Ag2CdSTe (P3m1)

Ag2CdSTe was modelled from Na2CdSTe (P3m1; itself a constructed crystal) by replacing Na by Ag.

How was it computed?
PBEsol: plane-wave DFT (VASP), gave the structure
HSE06: hybrid DFT (VASP), at the PBEsol geometry
PET-OMat-S: machine-learned potential, relaxed for itself

Computing times, on virtual CPUs of a shared Intel Xeon server
Method | k-points | One run
PBEsol (VASP) | 10×10×6 | 1.8 min on 1 CPU
r2SCAN (VASP) | 10×10×6 | 3.7 min on 1 CPU
HSE06 (VASP) | 6×6×3 | 4.6 min on 16 CPUs
B3PW91 (VASP) | 4×4×3 | 2.1 min on 6 CPUs
PET-OMat-S | n/a | under 1 s on 1 CPU
One run is the wall time to compute the 5-atom cell from scratch, at fixed geometry with those k-points, plus any analysis of its bands, orbitals and charges, which differs between methods. Semilocal runs correct the energies, forces and stresses of B3PW91 (VASP) for a coarse k-mesh, and a single run's time leaves them out.

A machine-learned potential finds that this structure, once disturbed, distorts and gains at least 57 meV per atom. Spin-orbit coupling is left out of the properties listed below, though the crystal holds Te. The formation energy's elemental references include the S8 molecule.

What does the calculation predict?
Property | PBEsol | HSE06 | PET-OMat-S
Band gap (eV) | 0.00 | 0.60 | n/a
Formation energy (eV/atom) | −0.123 | n/a | −0.158
Volume per atom (Å³) | 23.66 | n/a | 25.23
Highest TO phonon at Γ (cm⁻¹) | 271 | n/a | 252

It has no band gap in PBEsol. The hybrid B3PW91 in the program VASP disagrees on the band gap, giving 0.89 eV. Local-orbital PBEsol+D3 in the program SIESTA has no result, as it relaxes the crystal to another structure.

What is known of its stability?
At 0 K, PBEsol finds almost no stiffness against one strain.

Where are the atoms?
data_Ag2CdSTe
_symmetry_space_group_name_H-M 'P3m1'
_symmetry_Int_Tables_number 156
_cell_length_a 4.332
_cell_length_b 4.332
_cell_length_c 7.278
_cell_angle_alpha 90
_cell_angle_beta 90
_cell_angle_gamma 120
loop_
_atom_site_label
_atom_site_fract_x
_atom_site_fract_y
_atom_site_fract_z
Ag1 0.3333 0.6667 0.0969
Ag2 0.6667 0.3333 0.2849
S1 0 0 0.0373
Cd1 0 0 0.6989
Te1 0.3333 0.6667 0.5088

Cd has 1 S at 2.46 and 3 Te at 2.86 Å.